Relaxed structures from a DFT study of these cases:
- N in place of one Mo atom in the top plane of the Mo(110) surface
- N in place of one Mo atom 2.1 Å below the Mo(110) surface
- N in place of one Mo atom 4.4 Å below the Mo(110) surface

They can include metastable forms, forms that only their symmetry keeps from distorting, and reference structures, such as a clean host or a free molecule. Many lattices were held, and may come from another functional. Learned potentials proposed many of the starting structures, and made any amorphous part.

A slab (47 Mo and 1 N atoms), relaxed in rev-vdW-DF2 with the first 16 atoms held:
48
Lattice="7.7127 0 0 -2.5709 7.2716 0 0 0 24.6" pbc="T T F"
Mo 0 0 5.5
Mo 2.571 0.909 5.5
Mo 5.142 1.818 5.5
Mo 0 2.727 5.5
Mo 2.571 3.636 5.5
Mo 5.142 4.545 5.5
Mo 0 5.454 5.5
Mo 2.571 6.363 5.5
Mo 3.856 0 7.727
Mo 6.427 0.909 7.727
Mo 1.286 1.818 7.727
Mo 3.856 2.727 7.727
Mo -1.286 3.636 7.727
Mo 1.286 4.545 7.727
Mo 3.856 5.454 7.727
Mo -1.286 6.363 7.727
Mo 2.571 0.909 9.95
Mo 5.144 1.819 9.963
Mo 0.005 2.723 9.958
Mo 2.573 3.639 9.955
Mo 5.147 4.541 9.955
Mo 0 5.451 9.963
Mo 2.574 6.36 9.961
Mo 5.14 7.268 9.955
Mo 6.423 0.909 12.189
Mo 1.279 1.822 12.173
Mo 3.855 2.721 12.174
Mo 6.414 3.644 12.206
Mo 1.283 4.548 12.189
Mo 3.862 5.449 12.19
Mo -1.28 6.365 12.174
Mo 1.297 7.263 12.187
Mo 2.543 0.928 14.387
Mo 5.129 1.798 14.444
Mo -0.011 2.734 14.449
Mo 2.596 3.644 14.402
Mo 5.155 4.535 14.425
Mo 0.014 5.472 14.444
Mo 5.142 7.244 14.402
Mo 2.594 6.346 14.459
Mo 6.363 0.73 16.485
Mo 1.223 1.861 16.542
Mo 3.839 2.735 16.517
Mo -1.247 3.608 16.496
Mo 1.431 4.664 16.485
Mo -1.3 6.376 16.517
Mo 3.614 0.17 16.581
N 2.706 6.266 16.713

A slab (47 Mo and 1 N atoms), relaxed in rev-vdW-DF2 with the first 16 atoms held:
48
Lattice="7.7127 0 0 -2.5709 7.2716 0 0 0 24.6" pbc="T T F"
Mo 0 0 5.5
Mo 2.571 0.909 5.5
Mo 5.142 1.818 5.5
Mo 0 2.727 5.5
Mo 2.571 3.636 5.5
Mo 5.142 4.545 5.5
Mo 0 5.454 5.5
Mo 2.571 6.363 5.5
Mo 3.856 0 7.727
Mo 6.427 0.909 7.727
Mo 1.286 1.818 7.727
Mo 3.856 2.727 7.727
Mo -1.286 3.636 7.727
Mo 1.286 4.545 7.727
Mo 3.856 5.454 7.727
Mo -1.286 6.363 7.727
Mo 5.139 7.268 9.949
Mo 2.568 0.909 9.955
Mo 5.141 1.818 9.966
Mo 0.001 2.724 9.954
Mo 2.573 3.639 9.953
Mo 5.143 4.548 9.962
Mo 0 5.453 9.965
Mo 2.573 6.365 9.962
Mo 6.426 0.911 12.19
Mo 1.286 1.818 12.175
Mo 3.859 2.723 12.178
Mo 6.421 3.645 12.187
Mo 1.282 4.546 12.178
Mo 3.854 5.45 12.193
Mo -1.283 6.362 12.19
Mo 1.296 7.269 12.187
Mo 2.579 0.922 14.423
Mo 5.159 1.811 14.404
Mo 0.01 2.739 14.423
Mo 2.591 3.664 14.417
Mo 5.144 4.532 14.448
Mo -0.012 5.467 14.404
Mo 2.558 6.36 14.448
Mo 5.123 7.245 14.426
Mo 3.812 0.045 16.517
Mo 6.396 0.947 16.519
Mo -1.228 3.609 16.517
Mo -1.238 6.346 16.519
Mo 1.246 1.762 16.588
Mo 3.832 2.74 16.592
Mo 1.306 4.526 16.592
N 2.302 3.255 17.659

A slab (47 Mo and 1 N atoms), relaxed in rev-vdW-DF2 with the first 16 atoms held:
48
Lattice="7.7127 0 0 -2.5709 7.2716 0 0 0 24.6" pbc="T T F"
Mo 0 0 5.5
Mo 2.571 0.909 5.5
Mo 5.142 1.818 5.5
Mo 0 2.727 5.5
Mo 2.571 3.636 5.5
Mo 5.142 4.545 5.5
Mo 0 5.454 5.5
Mo 2.571 6.363 5.5
Mo 3.856 0 7.727
Mo 6.427 0.909 7.727
Mo 1.286 1.818 7.727
Mo 3.856 2.727 7.727
Mo -1.286 3.636 7.727
Mo 1.286 4.545 7.727
Mo 3.856 5.454 7.727
Mo -1.286 6.363 7.727
Mo 5.145 1.822 9.95
Mo 2.574 3.64 9.95
Mo 7.711 0.001 9.95
Mo 2.573 0.912 9.956
Mo 0.005 2.723 9.968
Mo 5.141 4.544 9.956
Mo 0.001 5.452 9.95
Mo 2.566 6.366 9.968
Mo 3.844 0.003 12.172
Mo 6.427 0.905 12.177
Mo 1.292 1.807 12.172
Mo 3.846 2.712 12.195
Mo -1.286 3.644 12.171
Mo 1.282 4.543 12.177
Mo 3.865 5.456 12.171
Mo -1.274 6.379 12.164
Mo 0.086 0.006 14.426
Mo 5.135 1.799 14.388
Mo -0.012 2.738 14.368
Mo 2.556 3.623 14.388
Mo 5.136 4.537 14.404
Mo -0.023 5.536 14.426
Mo 2.586 6.355 14.368
N 1.955 0.038 15.421
Mo 3.785 0.001 16.359
Mo 1.31 1.751 16.359
Mo 6.438 0.868 16.531
Mo 3.841 2.705 16.483
Mo 6.442 3.583 16.519
Mo 1.243 4.541 16.531
Mo 3.801 5.45 16.519
Mo -1.459 6.118 16.847

A slab (47 Mo and 1 N atoms), relaxed in rev-vdW-DF2 with the first 16 atoms held:
48
Lattice="7.7127 0 0 -2.5709 7.2716 0 0 0 24.6" pbc="T T F"
Mo 0 0 5.5
Mo 2.571 0.909 5.5
Mo 5.142 1.818 5.5
Mo 0 2.727 5.5
Mo 2.571 3.636 5.5
Mo 5.142 4.545 5.5
Mo 0 5.454 5.5
Mo 2.571 6.363 5.5
Mo 3.856 0 7.727
Mo 6.427 0.909 7.727
Mo 1.286 1.818 7.727
Mo 3.856 2.727 7.727
Mo -1.286 3.636 7.727
Mo 1.286 4.545 7.727
Mo 3.856 5.454 7.727
Mo -1.286 6.363 7.727
Mo 5.144 1.818 9.946
Mo 5.13 4.553 9.945
Mo 0 5.451 9.946
Mo -0.001 0.012 9.969
Mo 2.568 0.911 9.96
Mo 0.006 2.723 9.962
Mo 2.559 3.632 9.969
Mo 2.559 6.371 9.961
Mo 6.422 3.639 12.15
Mo 3.852 0.003 12.176
Mo 6.421 0.912 12.172
Mo 3.881 2.72 12.157
Mo 1.281 4.55 12.172
Mo 3.85 5.458 12.186
Mo -1.27 6.341 12.157
Mo 1.342 1.778 12.287
Mo 0.075 0.042 14.402
N 1.497 1.668 14.354
Mo 5.088 1.816 14.409
Mo -0.205 2.871 14.391
Mo 2.556 3.551 14.402
Mo 5.092 4.58 14.397
Mo -0.016 5.505 14.409
Mo 2.547 6.38 14.398
Mo 1.41 1.73 16.333
Mo 6.444 0.885 16.501
Mo 3.92 2.679 16.522
Mo 1.314 4.537 16.501
Mo 3.869 5.445 16.504
Mo -1.219 6.319 16.522
Mo 1.343 7.23 16.545
Mo -1.281 3.632 16.578

A slab (47 Mo and 1 N atoms), relaxed in rev-vdW-DF2 with the first 16 atoms held:
48
Lattice="7.7127 0 0 -2.5709 7.2716 0 0 0 24.6" pbc="T T F"
Mo 0 0 5.5
Mo 2.571 0.909 5.5
Mo 5.142 1.818 5.5
Mo 0 2.727 5.5
Mo 2.571 3.636 5.5
Mo 5.142 4.545 5.5
Mo 0 5.454 5.5
Mo 2.571 6.363 5.5
Mo 3.856 0 7.727
Mo 6.427 0.909 7.727
Mo 1.286 1.818 7.727
Mo 3.856 2.727 7.727
Mo -1.286 3.636 7.727
Mo 1.286 4.545 7.727
Mo 3.856 5.454 7.727
Mo -1.286 6.363 7.727
Mo 5.213 1.917 9.807
Mo 0.021 2.695 9.956
Mo 2.56 3.615 9.968
Mo 5.105 4.554 9.956
Mo -0.028 5.413 9.978
Mo 5.126 7.254 9.968
Mo 2.616 0.841 10.059
Mo 2.492 6.382 10.06
N 4.368 0.724 11.244
Mo 6.268 0.832 12.174
Mo 1.203 1.766 12.195
Mo 3.837 2.55 12.174
Mo 6.393 3.587 12.168
Mo 1.263 4.497 12.179
Mo 3.835 5.358 12.195
Mo -1.323 6.325 12.179
Mo 2.517 0.847 14.392
Mo 5.093 1.748 14.435
Mo -0.061 2.661 14.408
Mo 2.529 3.56 14.393
Mo 5.1 4.465 14.408
Mo -0.035 5.404 14.372
Mo 2.53 6.291 14.392
Mo 5.084 7.207 14.394
Mo 6.38 0.836 16.534
Mo 1.266 1.73 16.504
Mo 3.801 2.661 16.533
Mo 6.384 3.577 16.516
Mo 1.237 4.481 16.519
Mo 3.777 5.408 16.505
Mo -1.333 6.297 16.519
Mo 1.23 7.196 16.505

A slab (47 Mo and 1 N atoms), relaxed in rev-vdW-DF2 with the first 16 atoms held:
48
Lattice="7.7127 0 0 -2.5709 7.2716 0 0 0 24.6" pbc="T T F"
Mo 0 0 5.5
Mo 2.571 0.909 5.5
Mo 5.142 1.818 5.5
Mo 0 2.727 5.5
Mo 2.571 3.636 5.5
Mo 5.142 4.545 5.5
Mo 0 5.454 5.5
Mo 2.571 6.363 5.5
Mo 3.856 0 7.727
Mo 6.427 0.909 7.727
Mo 1.286 1.818 7.727
Mo 3.856 2.727 7.727
Mo -1.286 3.636 7.727
Mo 1.286 4.545 7.727
Mo 3.856 5.454 7.727
Mo -1.286 6.363 7.727
Mo 5.154 1.805 9.939
Mo -0.021 2.741 9.915
Mo 0.016 5.446 9.939
Mo 7.704 0.005 9.954
Mo 2.599 0.889 10.045
Mo 2.563 3.642 9.954
Mo 5.132 4.551 9.971
Mo 2.572 6.361 9.953
Mo 1.063 1.975 12.139
N 2.739 0.79 12.153
Mo 6.372 0.899 12.157
Mo 3.817 2.59 12.164
Mo 6.368 3.677 12.16
Mo 1.276 4.6 12.157
Mo 3.843 5.463 12.157
Mo -1.17 6.445 12.164
Mo 2.613 0.879 14.285
Mo -0.003 0.01 14.371
Mo 5.162 1.806 14.396
Mo -0.018 2.739 14.418
Mo 2.56 3.635 14.371
Mo 5.137 4.548 14.363
Mo 0.018 5.438 14.396
Mo 2.578 6.357 14.37
Mo 3.846 0.006 16.487
Mo 6.417 0.909 16.519
Mo 1.288 1.815 16.49
Mo 3.817 2.713 16.477
Mo 6.402 3.653 16.498
Mo 1.282 4.555 16.519
Mo 3.816 5.482 16.478
Mo -1.285 6.405 16.477
